Relaxed structures: P-3m1 Ta2C(0001) on P63/mmc Ti3SiC2(0001)

1 cell of Ta2C(0001) on 1 of Ti3SiC2(0001), with [2-1-10] along [11-20]; the film is strained by −1.2% and −1.2% in the plane and +0.9% along its normal. The learned potential PET-MAD placed the film on the substrate, for up to three pairs of terminations. DFT then relaxed up to 6 Å on each side of the interface, with the rest of the substrate held and the rest of the film rigid, and the same atoms of each slab alone.

The interface (7 C, 2 Si, 6 Ta and 6 Ti atoms), relaxed in r2SCAN+rVV10:
21
Lattice="3.0661 0 0 -1.5331 2.6554 0 0 0 43.2" pbc="T T F"
Ti 1.531 0.885 6.601
C -0.001 1.769 7.646
Ti 3.064 0 8.96
C 1.533 0.884 10.236
Ti 0 1.77 11.335
Si 0 0 13.359
Ti 0 1.77 15.383
C 1.533 0.885 16.492
Ti 3.065 0 17.773
C 0 1.77 19.039
Ti 1.528 0.887 20.159
Si 1.531 2.655 22.142
Ta 1.534 0.882 24.166
C -0.003 1.769 25.445
Ta 1.53 2.654 26.691
Ta 1.515 0.893 29.123
C -0.018 1.778 30.392
Ta 3.048 0.008 31.66
Ta 1.52 0.897 34.083
C -0.014 1.783 35.353
Ta 3.049 0.013 36.637

The slab of P63/mmc Ti3SiC2(0001) alone (4 C, 2 Si and 6 Ti atoms), relaxed in r2SCAN+rVV10:
12
Lattice="3.0661 0 0 -1.5331 2.6554 0 0 0 28.8" pbc="T T F"
Ti 1.531 0.885 6.542
C -0.001 1.769 7.587
Ti 3.064 0 8.9
C 1.533 0.884 10.177
Ti 0 1.77 11.275
Si 0 0 13.299
Ti 0 1.77 15.323
C 1.533 0.885 16.432
Ti 3.064 0.001 17.709
C -0.001 1.771 18.993
Ti 1.522 0.891 20.093
Si -1.487 2.629 22.245

The strained slab of P-3m1 Ta2C(0001) alone (3 C and 6 Ta atoms), relaxed in r2SCAN+rVV10:
9
Lattice="3.0661 0 0 -1.5331 2.6554 0 0 0 25.6" pbc="T T F"
Ta 1.544 0.869 6.58
C 0.018 1.75 7.819
Ta -1.508 2.631 9.07
Ta 1.528 0.878 11.532
C -0.005 1.763 12.8
Ta 1.528 2.648 14.069
Ta 1.533 0.882 16.491
C -0.001 1.768 17.762
Ta 1.529 2.653 19.046

The interface (7 C, 2 Si, 6 Ta and 6 Ti atoms), relaxed in r2SCAN+rVV10:
21
Lattice="3.0661 0 0 -1.5331 2.6554 0 0 0 44.8" pbc="T T F"
Si 0.004 0.008 7.054
Ti 0 1.771 9.194
C 1.533 0.885 10.312
Ti 0 0.001 11.587
C 0 1.77 12.875
Ti 1.533 0.885 13.983
Si 0 0 16.007
Ti 1.533 0.885 18.031
C 0.008 1.765 19.131
Ti -1.516 2.643 20.421
C 1.559 0.867 21.695
Ti 0.029 1.749 22.819
Ta 2.878 0.1 25.285
C 1.354 0.979 26.55
Ta -0.169 1.857 27.81
Ta 2.873 0.101 30.259
C 1.34 0.986 31.528
Ta -0.193 1.871 32.796
Ta 2.878 0.105 35.219
C 1.344 0.99 36.489
Ta -0.192 1.875 37.773

The slab of P63/mmc Ti3SiC2(0001) alone (4 C, 2 Si and 6 Ti atoms), relaxed in r2SCAN+rVV10:
12
Lattice="3.0661 0 0 -1.5331 2.6554 0 0 0 28.8" pbc="T T F"
Si 0.004 0.008 6.548
Ti 0 1.771 8.688
C 1.533 0.885 9.806
Ti 0 0.001 11.081
C 0 1.77 12.368
Ti 1.533 0.885 13.477
Si 0 0 15.501
Ti 1.533 0.885 17.525
C 0 1.77 18.624
Ti 0 0 19.89
C 1.532 0.885 21.217
Ti 0.003 1.769 22.249
